Relaxed structures from a DFT study of the fcc Cu(111) / 12 Cl atoms per nm² / fcc Cu(111) junction

They can include metastable forms and reference structures, such as a clean host or a free molecule. Learned potentials proposed many of the starting structures, and made any amorphous part.

The stack (Cl8Cu121), relaxed in r2SCAN under constraints:
129
Lattice="8.7585 0 0 -4.3793 7.5851 0 0 0 37" pbc="T T F"
Cu 2.92 0 6.5
Cu 7.299 0 6.5
Cu 0.73 1.264 6.5
Cu 5.109 1.264 6.5
Cu -1.46 2.528 6.5
Cu 2.92 2.528 6.5
Cu 0.73 3.793 6.5
Cu 5.109 3.793 6.5
Cu -1.46 5.057 6.5
Cu 2.92 5.057 6.5
Cu -3.649 6.321 6.5
Cu 0.73 6.321 6.5
Cu 1.46 0 8.564
Cu 5.839 0 8.564
Cu -0.73 1.264 8.564
Cu 3.649 1.264 8.564
Cu 1.46 2.528 8.564
Cu 5.839 2.528 8.564
Cu -0.73 3.793 8.564
Cu 3.649 3.793 8.564
Cu -2.92 5.057 8.564
Cu 1.46 5.057 8.564
Cu -0.73 6.321 8.564
Cu 3.649 6.321 8.564
Cu 2.194 1.261 10.626
Cu 6.575 1.263 10.628
Cu 0.012 2.529 10.612
Cu 4.39 2.53 10.611
Cu -2.185 3.79 10.616
Cu 2.193 3.791 10.615
Cu 0.014 5.056 10.631
Cu 4.391 5.057 10.631
Cu -2.188 6.321 10.619
Cu 2.192 6.322 10.617
Cu -4.369 7.581 10.615
Cu 0.01 7.582 10.611
Cu 0.737 1.26 12.686
Cu 5.116 1.264 12.681
Cu -1.438 2.531 12.675
Cu 2.934 2.526 12.66
Cu 0.749 3.786 12.714
Cu 5.134 3.788 12.702
Cu -1.446 5.055 12.656
Cu 2.926 5.056 12.656
Cu -3.632 6.322 12.719
Cu 0.745 6.326 12.712
Cu -1.441 7.576 12.676
Cu 2.937 7.578 12.672
Cu -0.701 1.256 14.705
Cu 3.679 1.265 14.702
Cu 1.462 2.547 14.725
Cu 5.829 2.544 14.723
Cu -0.703 3.781 14.714
Cu 3.673 3.787 14.678
Cu 1.48 5.056 14.732
Cu 5.841 5.05 14.734
Cu -0.707 6.325 14.718
Cu 3.67 6.307 14.719
Cu -2.93 7.565 14.734
Cu 1.456 7.57 14.719
Cl 2.262 1.276 16.55
Cl 6.636 1.264 16.562
Cl -1.448 5.039 16.562
Cl 2.773 5.148 16.731
Cu 2.423 6.358 18.721
Cl 0.222 7.052 18.837
Cl 4.582 7.2 18.848
Cl 0.773 3.312 19.006
Cl 5.226 3.357 19.014
Cu 1.619 2.079 20.838
Cu 3.774 3.361 20.847
Cu 1.63 4.664 20.797
Cu 5.996 4.65 20.845
Cu 3.774 0.833 20.877
Cu 8.151 0.833 20.858
Cu 5.994 2.082 20.851
Cu -0.605 3.369 20.866
Cu -0.607 5.905 20.854
Cu 3.772 5.883 20.877
Cu -2.793 7.158 20.851
Cu 1.592 7.168 20.899
Cu 2.313 0.845 22.864
Cu 6.701 0.85 22.877
Cu 0.131 2.097 22.894
Cu 4.512 2.101 22.899
Cu 2.332 3.368 22.871
Cu 6.717 3.368 22.89
Cu 0.136 4.636 22.884
Cu 4.515 4.629 22.901
Cu -2.06 5.889 22.857
Cu 2.317 5.879 22.879
Cu 0.132 7.159 22.927
Cu 4.512 7.156 22.92
Cu 0.876 3.366 24.938
Cu 5.256 3.363 24.945
Cu -1.327 7.158 24.942
Cu 3.055 7.156 24.946
Cu 0.875 0.839 24.956
Cu 5.254 0.84 24.96
Cu 3.058 2.098 24.955
Cu 7.44 2.1 24.963
Cu -1.318 4.634 24.957
Cu 3.06 4.628 24.959
Cu 0.874 5.889 24.957
Cu 5.257 5.89 24.956
Cu 3.798 0.835 27.008
Cu 8.177 0.835 27.008
Cu 1.608 2.099 27.008
Cu 5.987 2.099 27.008
Cu -0.582 3.363 27.008
Cu 3.798 3.363 27.008
Cu 1.608 4.628 27.008
Cu 5.987 4.628 27.008
Cu -0.582 5.892 27.008
Cu 3.798 5.892 27.008
Cu -2.771 7.156 27.008
Cu 1.608 7.156 27.008
Cu 2.338 0.835 29.072
Cu 6.717 0.835 29.072
Cu 0.148 2.099 29.072
Cu 4.527 2.099 29.072
Cu 2.338 3.363 29.072
Cu 6.717 3.363 29.072
Cu 0.148 4.628 29.072
Cu 4.527 4.628 29.072
Cu -2.041 5.892 29.072
Cu 2.338 5.892 29.072
Cu 0.148 7.156 29.072
Cu 4.527 7.156 29.072

The stack (Cl8Cu118), relaxed in r2SCAN under constraints:
126
Lattice="8.7585 0 0 -4.3793 7.5851 0 0 0 37" pbc="T T F"
Cu 2.92 0 6.5
Cu 7.299 0 6.5
Cu 0.73 1.264 6.5
Cu 5.109 1.264 6.5
Cu -1.46 2.528 6.5
Cu 2.92 2.528 6.5
Cu 0.73 3.793 6.5
Cu 5.109 3.793 6.5
Cu -1.46 5.057 6.5
Cu 2.92 5.057 6.5
Cu -3.649 6.321 6.5
Cu 0.73 6.321 6.5
Cu 1.46 0 8.564
Cu 5.839 0 8.564
Cu -0.73 1.264 8.564
Cu 3.649 1.264 8.564
Cu 1.46 2.528 8.564
Cu 5.839 2.528 8.564
Cu -0.73 3.793 8.564
Cu 3.649 3.793 8.564
Cu -2.92 5.057 8.564
Cu 1.46 5.057 8.564
Cu -0.73 6.321 8.564
Cu 3.649 6.321 8.564
Cu 4.386 0.006 10.621
Cu 2.197 1.268 10.635
Cu 6.572 1.261 10.636
Cu 0.011 2.531 10.62
Cu 4.386 2.526 10.615
Cu -2.182 3.798 10.621
Cu 2.192 3.791 10.615
Cu 0.003 5.054 10.636
Cu 4.387 5.06 10.635
Cu -2.183 6.318 10.616
Cu 2.201 6.324 10.62
Cu -4.377 7.584 10.615
Cu 0.732 1.266 12.681
Cu 5.113 1.267 12.72
Cu -1.446 2.534 12.661
Cu 2.935 2.537 12.692
Cu 0.745 3.789 12.72
Cu 5.124 3.787 12.68
Cu -1.455 5.059 12.72
Cu 2.921 5.059 12.68
Cu -3.634 6.331 12.692
Cu 0.744 6.327 12.661
Cu -1.445 7.579 12.68
Cu 2.934 7.582 12.72
Cu 5.845 0 14.739
Cu -0.722 1.255 14.727
Cu 3.684 1.276 14.736
Cu 5.834 2.525 14.728
Cu 1.463 2.558 14.736
Cu -0.724 3.792 14.739
Cu 3.652 3.786 14.714
Cu 1.467 5.048 14.726
Cu -2.885 5.069 14.735
Cu -0.735 6.317 14.726
Cu 3.652 6.352 14.735
Cu -2.916 7.58 14.717
Cl 2.195 1.264 16.559
Cl -1.456 2.521 16.577
Cl 4.373 5.054 16.551
Cl 0.725 6.316 16.576
Cl 1.111 3.646 19.119
Cl -2.034 6.096 19.097
Cl 4.644 2.377 19.194
Cl 3.197 7.312 19.239
Cu -0.463 1.048 20.918
Cu 3.903 1.11 20.9
Cu 1.729 2.312 20.899
Cu 6.094 2.352 20.911
Cu -0.488 3.582 20.894
Cu -2.671 4.843 20.913
Cu 1.747 4.9 20.936
Cu -0.472 6.143 20.904
Cu -2.67 7.405 20.908
Cu 1.7 7.371 20.911
Cu 2.43 1.067 22.904
Cu 6.818 1.077 22.947
Cu 0.248 2.312 22.924
Cu 4.614 2.353 22.949
Cu -1.939 3.597 22.908
Cu 2.461 3.598 22.937
Cu 0.269 4.871 22.938
Cu 4.611 4.852 22.901
Cu 2.458 6.113 22.929
Cu -4.13 7.355 22.932
Cu 0.256 7.395 22.905
Cu -1.959 6.106 22.953
Cu 0.987 1.065 25.003
Cu 5.365 1.068 24.995
Cu -1.2 2.339 25.003
Cu 3.17 2.324 24.994
Cu 0.982 3.589 24.988
Cu 5.373 3.596 24.992
Cu -1.191 4.858 24.995
Cu 3.179 4.86 24.996
Cu -3.395 6.123 25.001
Cu 0.987 6.132 25.008
Cu -1.2 7.386 24.982
Cu 3.173 7.389 24.987
Cu -0.464 1.069 27.052
Cu 3.915 1.069 27.052
Cu 1.726 2.333 27.052
Cu 6.105 2.333 27.052
Cu -0.464 3.597 27.052
Cu 3.915 3.597 27.052
Cu -2.654 4.861 27.052
Cu 1.726 4.861 27.052
Cu -0.464 6.126 27.052
Cu 3.915 6.126 27.052
Cu -2.654 7.39 27.052
Cu 1.726 7.39 27.052
Cu 2.456 1.069 29.117
Cu 6.835 1.069 29.117
Cu 0.266 2.333 29.117
Cu 4.645 2.333 29.117
Cu -1.924 3.597 29.117
Cu 2.456 3.597 29.117
Cu 0.266 4.861 29.117
Cu 4.645 4.861 29.117
Cu -1.924 6.126 29.117
Cu 2.456 6.126 29.117
Cu -4.113 7.39 29.117
Cu 0.266 7.39 29.117

One of the parted halves (Cl4Cu60), relaxed in r2SCAN with the first 24 atoms held:
64
Lattice="8.7585 0 0 -4.3793 7.5851 0 0 0 37" pbc="T T F"
Cu 2.92 0 6.5
Cu 7.299 0 6.5
Cu 0.73 1.264 6.5
Cu 5.109 1.264 6.5
Cu -1.46 2.528 6.5
Cu 2.92 2.528 6.5
Cu 0.73 3.793 6.5
Cu 5.109 3.793 6.5
Cu -1.46 5.057 6.5
Cu 2.92 5.057 6.5
Cu -3.649 6.321 6.5
Cu 0.73 6.321 6.5
Cu 1.46 0 8.564
Cu 5.839 0 8.564
Cu -0.73 1.264 8.564
Cu 3.649 1.264 8.564
Cu 1.46 2.528 8.564
Cu 5.839 2.528 8.564
Cu -0.73 3.793 8.564
Cu 3.649 3.793 8.564
Cu -2.92 5.057 8.564
Cu 1.46 5.057 8.564
Cu -0.73 6.321 8.564
Cu 3.649 6.321 8.564
Cu 4.389 0.004 10.634
Cu 2.203 1.267 10.618
Cu 6.577 1.262 10.614
Cu 0.009 2.534 10.618
Cu 4.384 2.527 10.614
Cu -2.18 3.797 10.633
Cu 2.194 3.789 10.633
Cu 0.009 5.054 10.614
Cu 4.393 5.059 10.617
Cu -2.185 6.32 10.613
Cu 2.198 6.327 10.618
Cu -4.375 7.582 10.633
Cu 2.925 0.002 12.677
Cu 7.306 0.002 12.715
Cu 0.747 1.269 12.656
Cu 5.129 1.275 12.689
Cu -1.441 2.523 12.677
Cu 2.937 2.524 12.715
Cu 0.738 3.795 12.715
Cu 5.115 3.795 12.678
Cu -1.44 5.067 12.689
Cu 2.936 5.062 12.656
Cu -3.631 6.317 12.715
Cu 0.749 6.316 12.677
Cu 5.879 0.013 14.73
Cu 3.658 1.294 14.731
Cu 8.028 1.26 14.72
Cu 1.468 2.524 14.733
Cu 5.849 2.527 14.714
Cu -0.69 3.806 14.73
Cu 3.662 3.782 14.718
Cu -2.911 5.087 14.73
Cu 1.459 5.052 14.721
Cu -0.72 6.319 14.714
Cu 3.658 6.317 14.733
Cu -2.907 7.575 14.719
Cl 4.4 0.016 16.56
Cl 0.728 1.238 16.575
Cl -2.168 3.809 16.56
Cl 2.919 5.032 16.575

One of the parted halves (Cl4Cu60), relaxed in r2SCAN with the first 24 atoms held:
64
Lattice="8.7585 0 0 -4.3793 7.5851 0 0 0 37" pbc="T T F"
Cu 2.917 0.006 27.373
Cu 7.296 0.006 27.373
Cu 0.727 1.271 27.373
Cu 5.106 1.271 27.373
Cu -1.462 2.535 27.373
Cu 2.917 2.535 27.373
Cu 0.727 3.799 27.373
Cu 5.106 3.799 27.373
Cu -1.462 5.063 27.373
Cu 2.917 5.063 27.373
Cu -3.652 6.327 27.373
Cu 0.727 6.327 27.373
Cu 1.457 0.006 29.437
Cu 5.836 0.006 29.437
Cu -0.733 1.271 29.437
Cu 3.647 1.271 29.437
Cu 1.457 2.535 29.437
Cu 5.836 2.535 29.437
Cu -0.733 3.799 29.437
Cu 3.647 3.799 29.437
Cu -2.922 5.063 29.437
Cu 1.457 5.063 29.437
Cu -0.733 6.327 29.437
Cu 3.647 6.327 29.437
Cl 3.605 1.27 19.36
Cl 7.986 1.271 19.36
Cl 0.003 5.063 19.374
Cl 4.386 5.063 19.374
Cu 2.895 0.001 21.218
Cu 7.274 0.001 21.218
Cu 0.711 1.271 21.201
Cu 5.09 1.271 21.201
Cu 2.895 2.541 21.218
Cu 7.275 2.541 21.218
Cu 0.741 3.783 21.206
Cu 5.12 3.783 21.207
Cu -1.475 5.063 21.221
Cu 2.904 5.063 21.22
Cu -3.638 6.344 21.206
Cu 0.741 6.343 21.206
Cu 1.442 0.002 23.221
Cu 5.822 0.002 23.221
Cu 1.442 2.54 23.221
Cu 5.822 2.54 23.221
Cu -2.923 5.064 23.248
Cu 1.456 5.063 23.247
Cu 3.64 1.271 23.28
Cu 8.019 1.271 23.28
Cu -0.748 3.793 23.259
Cu 3.631 3.793 23.259
Cu -0.748 6.334 23.259
Cu 3.631 6.334 23.259
Cu 4.374 0.005 25.319
Cu 8.753 0.005 25.319
Cu 2.175 1.271 25.305
Cu 6.554 1.271 25.305
Cu -0.005 2.537 25.319
Cu 4.374 2.537 25.319
Cu 2.177 3.798 25.323
Cu 6.557 3.798 25.323
Cu -0.007 5.063 25.305
Cu 4.373 5.063 25.305
Cu -2.202 6.329 25.323
Cu 2.177 6.329 25.323

One of the parted halves (Cl3Cu60), relaxed in r2SCAN with the first 24 atoms held:
63
Lattice="8.7585 0 0 -4.3793 7.5851 0 0 0 37" pbc="T T F"
Cu 2.92 0 6.5
Cu 7.299 0 6.5
Cu 0.73 1.264 6.5
Cu 5.109 1.264 6.5
Cu -1.46 2.528 6.5
Cu 2.92 2.528 6.5
Cu 0.73 3.793 6.5
Cu 5.109 3.793 6.5
Cu -1.46 5.057 6.5
Cu 2.92 5.057 6.5
Cu -3.649 6.321 6.5
Cu 0.73 6.321 6.5
Cu 1.46 0 8.564
Cu 5.839 0 8.564
Cu -0.73 1.264 8.564
Cu 3.649 1.264 8.564
Cu 1.46 2.528 8.564
Cu 5.839 2.528 8.564
Cu -0.73 3.793 8.564
Cu 3.649 3.793 8.564
Cu -2.92 5.057 8.564
Cu 1.46 5.057 8.564
Cu -0.73 6.321 8.564
Cu 3.649 6.321 8.564
Cu 4.395 0.004 10.631
Cu 2.202 1.266 10.616
Cu 6.578 1.261 10.618
Cu 0.005 2.536 10.617
Cu 4.391 2.527 10.613
Cu -2.186 3.803 10.631
Cu 2.191 3.787 10.638
Cu 0.001 5.061 10.615
Cu 4.386 5.053 10.619
Cu -2.189 6.322 10.618
Cu 2.193 6.319 10.619
Cu 4.38 7.578 10.634
Cu 0.744 1.271 12.632
Cu 2.942 0 12.663
Cu 5.13 1.273 12.708
Cu -1.456 2.538 12.663
Cu 2.953 2.522 12.701
Cu 0.723 3.81 12.699
Cu 5.112 3.794 12.697
Cu -1.448 5.071 12.706
Cu 2.929 5.056 12.672
Cu 0.744 6.316 12.696
Cu 5.115 6.3 12.702
Cu 2.913 7.571 12.703
Cu 1.446 0.021 14.663
Cu 5.888 0.022 14.749
Cu -0.696 1.257 14.664
Cu 1.447 2.497 14.671
Cu 5.853 2.523 14.73
Cu 3.647 3.776 14.731
Cu 1.454 5.04 14.731
Cu -2.915 5.105 14.749
Cu -0.733 6.325 14.729
Cu 3.615 1.292 14.755
Cu -0.679 3.774 14.752
Cu 3.672 6.349 14.762
Cl 4.395 0.016 16.576
Cl -2.175 3.805 16.575
Cl 2.913 5.03 16.586

One of the parted halves (Cl5Cu60), relaxed in r2SCAN with the first 24 atoms held:
65
Lattice="8.7585 0 0 -4.3793 7.5851 0 0 0 37" pbc="T T F"
Cu 2.917 0.006 27.373
Cu 7.296 0.006 27.373
Cu 0.727 1.271 27.373
Cu 5.106 1.271 27.373
Cu -1.462 2.535 27.373
Cu 2.917 2.535 27.373
Cu 0.727 3.799 27.373
Cu 5.106 3.799 27.373
Cu -1.462 5.063 27.373
Cu 2.917 5.063 27.373
Cu -3.652 6.327 27.373
Cu 0.727 6.327 27.373
Cu 1.457 0.006 29.437
Cu 5.836 0.006 29.437
Cu -0.733 1.271 29.437
Cu 3.647 1.271 29.437
Cu 1.457 2.535 29.437
Cu 5.836 2.535 29.437
Cu -0.733 3.799 29.437
Cu 3.647 3.799 29.437
Cu -2.922 5.063 29.437
Cu 1.457 5.063 29.437
Cu -0.733 6.327 29.437
Cu 3.647 6.327 29.437
Cl 1.909 0.01 19.321
Cl 7.758 1.682 19.318
Cl 3.385 5.914 19.319
Cl 4.356 2.536 19.415
Cl -0.024 5.063 19.416
Cu 7.262 0.007 21.061
Cu 0.716 1.283 21.066
Cu 5.095 6.315 21.067
Cu 5.087 1.252 21.22
Cu 2.882 2.544 21.221
Cu 0.726 3.791 21.22
Cu 5.106 3.808 21.22
Cu -1.498 5.054 21.222
Cu 0.707 6.346 21.221
Cu 2.923 0.006 21.299
Cu 7.267 2.556 21.299
Cu 2.887 5.042 21.299
Cu 1.415 0.007 23.224
Cu 5.837 0.007 23.191
Cu 8.02 1.249 23.221
Cu 1.43 2.518 23.191
Cu 5.809 5.08 23.192
Cu 3.64 6.349 23.221
Cu 3.639 1.266 23.287
Cu 5.818 2.547 23.287
Cu -0.76 3.804 23.288
Cu 3.619 3.794 23.288
Cu 1.439 5.052 23.288
Cu -0.74 6.333 23.288
Cu 4.384 0.007 25.332
Cu 8.744 0.007 25.311
Cu 2.17 1.27 25.307
Cu 6.56 1.266 25.307
Cu -0.01 2.529 25.307
Cu 4.365 2.534 25.326
Cu 2.167 3.785 25.332
Cu 6.547 3.814 25.333
Cu -0.014 5.064 25.326
Cu 4.369 5.07 25.307
Cu -2.209 6.328 25.307
Cu 2.181 6.333 25.307

One of the parted halves (Cl5Cu60), relaxed in r2SCAN with the first 24 atoms held:
65
Lattice="8.7585 0 0 -4.3793 7.5851 0 0 0 37" pbc="T T F"
Cu 2.92 0 6.5
Cu 7.299 0 6.5
Cu 0.73 1.264 6.5
Cu 5.109 1.264 6.5
Cu -1.46 2.528 6.5
Cu 2.92 2.528 6.5
Cu 0.73 3.793 6.5
Cu 5.109 3.793 6.5
Cu -1.46 5.057 6.5
Cu 2.92 5.057 6.5
Cu -3.649 6.321 6.5
Cu 0.73 6.321 6.5
Cu 1.46 0 8.564
Cu 5.839 0 8.564
Cu -0.73 1.264 8.564
Cu 3.649 1.264 8.564
Cu 1.46 2.528 8.564
Cu 5.839 2.528 8.564
Cu -0.73 3.793 8.564
Cu 3.649 3.793 8.564
Cu -2.92 5.057 8.564
Cu 1.46 5.057 8.564
Cu -0.73 6.321 8.564
Cu 3.649 6.321 8.564
Cu 2.205 1.278 10.606
Cu 6.584 1.25 10.606
Cu 0.008 2.529 10.613
Cu 4.384 2.534 10.631
Cu -2.187 3.798 10.631
Cu 2.204 3.794 10.632
Cu -0.01 5.056 10.607
Cu 4.388 5.057 10.628
Cu -2.187 6.316 10.632
Cu 2.204 6.32 10.632
Cu -4.375 7.579 10.631
Cu 0.008 7.584 10.614
Cu 2.932 0.011 12.652
Cu 0.751 1.269 12.652
Cu 5.131 1.259 12.652
Cu -1.447 2.517 12.653
Cu 2.94 2.544 12.747
Cu 0.732 3.797 12.653
Cu 5.11 3.814 12.72
Cu -1.467 5.058 12.749
Cu 2.956 5.057 12.716
Cu 0.733 6.316 12.652
Cu 5.11 6.299 12.72
Cu 2.941 7.568 12.749
Cu 1.481 0.02 14.642
Cu 5.86 2.506 14.642
Cu 1.447 5.055 14.643
Cu 5.866 0.009 14.72
Cu 3.641 1.272 14.721
Cu 8.02 1.254 14.722
Cu 1.486 2.517 14.721
Cu -0.718 3.812 14.72
Cu -0.716 6.302 14.72
Cu 3.651 3.779 14.875
Cu -2.895 5.056 14.883
Cu 3.65 6.333 14.879
Cl 4.392 0.004 16.528
Cl 0.006 2.526 16.525
Cl 5.369 3.386 16.624
Cl 2.454 5.053 16.625
Cl -3.399 6.734 16.623

One of the parted halves (Cl3Cu60), relaxed in r2SCAN with the first 24 atoms held:
63
Lattice="8.7585 0 0 -4.3793 7.5851 0 0 0 37" pbc="T T F"
Cu 2.917 0.006 27.373
Cu 7.296 0.006 27.373
Cu 0.727 1.271 27.373
Cu 5.106 1.271 27.373
Cu -1.462 2.535 27.373
Cu 2.917 2.535 27.373
Cu 0.727 3.799 27.373
Cu 5.106 3.799 27.373
Cu -1.462 5.063 27.373
Cu 2.917 5.063 27.373
Cu -3.652 6.327 27.373
Cu 0.727 6.327 27.373
Cu 1.457 0.006 29.437
Cu 5.836 0.006 29.437
Cu -0.733 1.271 29.437
Cu 3.647 1.271 29.437
Cu 1.457 2.535 29.437
Cu 5.836 2.535 29.437
Cu -0.733 3.799 29.437
Cu 3.647 3.799 29.437
Cu -2.922 5.063 29.437
Cu 1.457 5.063 29.437
Cu -0.733 6.327 29.437
Cu 3.647 6.327 29.437
Cl 3.617 1.275 19.346
Cl 7.999 1.268 19.347
Cl 4.398 5.063 19.362
Cu 7.261 0.002 21.205
Cu 0.72 1.281 21.195
Cu 5.099 1.261 21.194
Cu 2.882 2.54 21.205
Cu -1.455 2.577 21.186
Cu 5.133 3.793 21.197
Cu 2.867 5.064 21.18
Cu -3.625 6.334 21.197
Cu -1.455 7.55 21.186
Cu 0.723 3.825 21.268
Cu -1.431 5.064 21.278
Cu 0.723 6.302 21.268
Cu 1.446 0.001 23.207
Cu 5.836 0.025 23.244
Cu 1.457 2.517 23.244
Cu 5.826 2.542 23.207
Cu 3.636 3.793 23.241
Cu 3.636 6.335 23.241
Cu 3.644 1.273 23.265
Cu 8.023 1.269 23.265
Cu -0.751 3.782 23.278
Cu 1.472 5.064 23.268
Cu 5.813 5.064 23.272
Cu -0.751 6.345 23.278
Cu -0.003 0.006 25.316
Cu 4.378 0.009 25.317
Cu 2.182 1.262 25.31
Cu 6.561 1.28 25.31
Cu -0.001 2.533 25.317
Cu 4.376 2.536 25.316
Cu 2.181 3.794 25.319
Cu 6.555 3.798 25.323
Cu -0.004 5.063 25.305
Cu 4.361 5.063 25.312
Cu -2.203 6.328 25.323
Cu 2.181 6.333 25.318

One of the parted halves (Cl4Cu60), relaxed in r2SCAN with the first 24 atoms held:
64
Lattice="8.7585 0 0 -4.3793 7.5851 0 0 0 37" pbc="T T F"
Cu 2.92 0 6.5
Cu 7.299 0 6.5
Cu 0.73 1.264 6.5
Cu 5.109 1.264 6.5
Cu -1.46 2.528 6.5
Cu 2.92 2.528 6.5
Cu 0.73 3.793 6.5
Cu 5.109 3.793 6.5
Cu -1.46 5.057 6.5
Cu 2.92 5.057 6.5
Cu -3.649 6.321 6.5
Cu 0.73 6.321 6.5
Cu 1.46 0 8.564
Cu 5.839 0 8.564
Cu -0.73 1.264 8.564
Cu 3.649 1.264 8.564
Cu 1.46 2.528 8.564
Cu 5.839 2.528 8.564
Cu -0.73 3.793 8.564
Cu 3.649 3.793 8.564
Cu -2.92 5.057 8.564
Cu 1.46 5.057 8.564
Cu -0.73 6.321 8.564
Cu 3.649 6.321 8.564
Cu 0.008 0.006 10.618
Cu 4.383 0 10.614
Cu 2.194 1.262 10.633
Cu 6.578 1.269 10.634
Cu 0.008 2.527 10.614
Cu 4.392 2.531 10.617
Cu -2.186 3.792 10.614
Cu 2.198 3.799 10.618
Cu 0.009 5.061 10.634
Cu 4.383 5.054 10.633
Cu -2.177 6.324 10.618
Cu 2.198 6.319 10.614
Cu 0.737 1.268 12.715
Cu 5.114 1.267 12.678
Cu -1.441 2.54 12.689
Cu 2.936 2.535 12.656
Cu 0.748 3.788 12.677
Cu 5.126 3.79 12.715
Cu -1.454 5.06 12.678
Cu 2.927 5.06 12.715
Cu -3.633 6.327 12.656
Cu 0.749 6.333 12.689
Cu -1.443 7.582 12.715
Cu 2.937 7.581 12.677
Cu 5.849 0 14.714
Cu -0.691 1.278 14.73
Cu 3.661 1.255 14.719
Cu 1.458 2.525 14.72
Cu 5.847 2.56 14.73
Cu -0.72 3.792 14.715
Cu 3.657 3.79 14.732
Cu -2.907 5.047 14.719
Cu 1.499 5.071 14.729
Cu 3.648 6.318 14.72
Cu -0.722 6.352 14.73
Cu -2.911 7.582 14.733
Cl 6.59 1.282 16.559
Cl 2.918 2.504 16.576
Cl 0.022 5.075 16.56
Cl 5.108 6.295 16.575

One of the parted halves (Cl4Cu60), relaxed in r2SCAN with the first 24 atoms held:
64
Lattice="8.7585 0 0 -4.3793 7.5851 0 0 0 37" pbc="T T F"
Cu 2.917 0.006 27.373
Cu 7.296 0.006 27.373
Cu 0.727 1.271 27.373
Cu 5.106 1.271 27.373
Cu -1.462 2.535 27.373
Cu 2.917 2.535 27.373
Cu 0.727 3.799 27.373
Cu 5.106 3.799 27.373
Cu -1.462 5.063 27.373
Cu 2.917 5.063 27.373
Cu -3.652 6.327 27.373
Cu 0.727 6.327 27.373
Cu 1.457 0.006 29.437
Cu 5.836 0.006 29.437
Cu -0.733 1.271 29.437
Cu 3.647 1.271 29.437
Cu 1.457 2.535 29.437
Cu 5.836 2.535 29.437
Cu -0.733 3.799 29.437
Cu 3.647 3.799 29.437
Cu -2.922 5.063 29.437
Cu 1.457 5.063 29.437
Cu -0.733 6.327 29.437
Cu 3.647 6.327 29.437
Cl 2.169 1.269 19.372
Cl 6.551 1.273 19.371
Cl -0.023 5.062 19.371
Cl 4.361 5.064 19.372
Cu 0.694 1.27 21.215
Cu 5.074 1.27 21.214
Cu -1.463 2.552 21.214
Cu 2.916 2.551 21.213
Cu 0.727 3.782 21.214
Cu 5.106 3.782 21.213
Cu -1.495 5.063 21.215
Cu 2.884 5.063 21.215
Cu -3.653 6.344 21.214
Cu 0.727 6.344 21.214
Cu -1.463 7.574 21.214
Cu 2.916 7.574 21.213
Cu -0.732 1.27 23.248
Cu 3.647 1.27 23.248
Cu 1.435 2.547 23.248
Cu 5.814 2.547 23.248
Cu -0.755 3.786 23.248
Cu 3.625 3.786 23.248
Cu -2.922 5.063 23.248
Cu 1.458 5.063 23.248
Cu -0.755 6.339 23.248
Cu 3.625 6.34 23.248
Cu -2.944 7.579 23.248
Cu 1.435 7.579 23.248
Cu 4.368 0.007 25.326
Cu 8.747 0.007 25.326
Cu 2.179 1.27 25.293
Cu 6.558 1.27 25.293
Cu -0.012 2.534 25.326
Cu 4.368 2.534 25.326
Cu 2.178 3.799 25.326
Cu 6.557 3.799 25.326
Cu -0.01 5.063 25.293
Cu 4.369 5.063 25.293
Cu -2.201 6.327 25.326
Cu 2.178 6.327 25.326

One of the parted halves (Cl3Cu60), relaxed in r2SCAN with the first 24 atoms held:
63
Lattice="8.7585 0 0 -4.3793 7.5851 0 0 0 37" pbc="T T F"
Cu 2.92 0 6.5
Cu 7.299 0 6.5
Cu 0.73 1.264 6.5
Cu 5.109 1.264 6.5
Cu -1.46 2.528 6.5
Cu 2.92 2.528 6.5
Cu 0.73 3.793 6.5
Cu 5.109 3.793 6.5
Cu -1.46 5.057 6.5
Cu 2.92 5.057 6.5
Cu -3.649 6.321 6.5
Cu 0.73 6.321 6.5
Cu 1.46 0 8.564
Cu 5.839 0 8.564
Cu -0.73 1.264 8.564
Cu 3.649 1.264 8.564
Cu 1.46 2.528 8.564
Cu 5.839 2.528 8.564
Cu -0.73 3.793 8.564
Cu 3.649 3.793 8.564
Cu -2.92 5.057 8.564
Cu 1.46 5.057 8.564
Cu -0.73 6.321 8.564
Cu 3.649 6.321 8.564
Cu 4.383 0.009 10.627
Cu 2.188 1.262 10.62
Cu 6.569 1.265 10.622
Cu 0.005 2.523 10.619
Cu 4.39 2.528 10.615
Cu -2.175 3.793 10.625
Cu 2.191 3.793 10.633
Cu 0.005 5.062 10.619
Cu 4.39 5.058 10.615
Cu -2.19 6.32 10.622
Cu 2.188 6.323 10.62
Cu 4.383 7.576 10.627
Cu 7.301 0.002 12.672
Cu 0.73 1.246 12.693
Cu 5.119 1.271 12.73
Cu -1.45 2.522 12.696
Cu 2.938 2.511 12.66
Cu 0.715 3.793 12.67
Cu 5.132 3.793 12.665
Cu -1.45 5.064 12.696
Cu 2.938 5.074 12.66
Cu -3.639 6.315 12.73
Cu 0.73 6.339 12.693
Cu -1.458 7.583 12.672
Cu 1.467 0.011 14.742
Cu -0.696 1.269 14.732
Cu 5.811 2.522 14.74
Cu 1.463 2.554 14.67
Cu 3.618 3.793 14.659
Cu 1.463 5.032 14.67
Cu 5.811 5.064 14.74
Cu -0.696 6.316 14.732
Cu 1.466 7.575 14.742
Cu 3.642 1.307 14.751
Cu -0.681 3.793 14.756
Cu 3.642 6.279 14.751
Cl 7.325 0.004 16.59
Cl 6.549 3.793 16.574
Cl -1.433 7.582 16.59
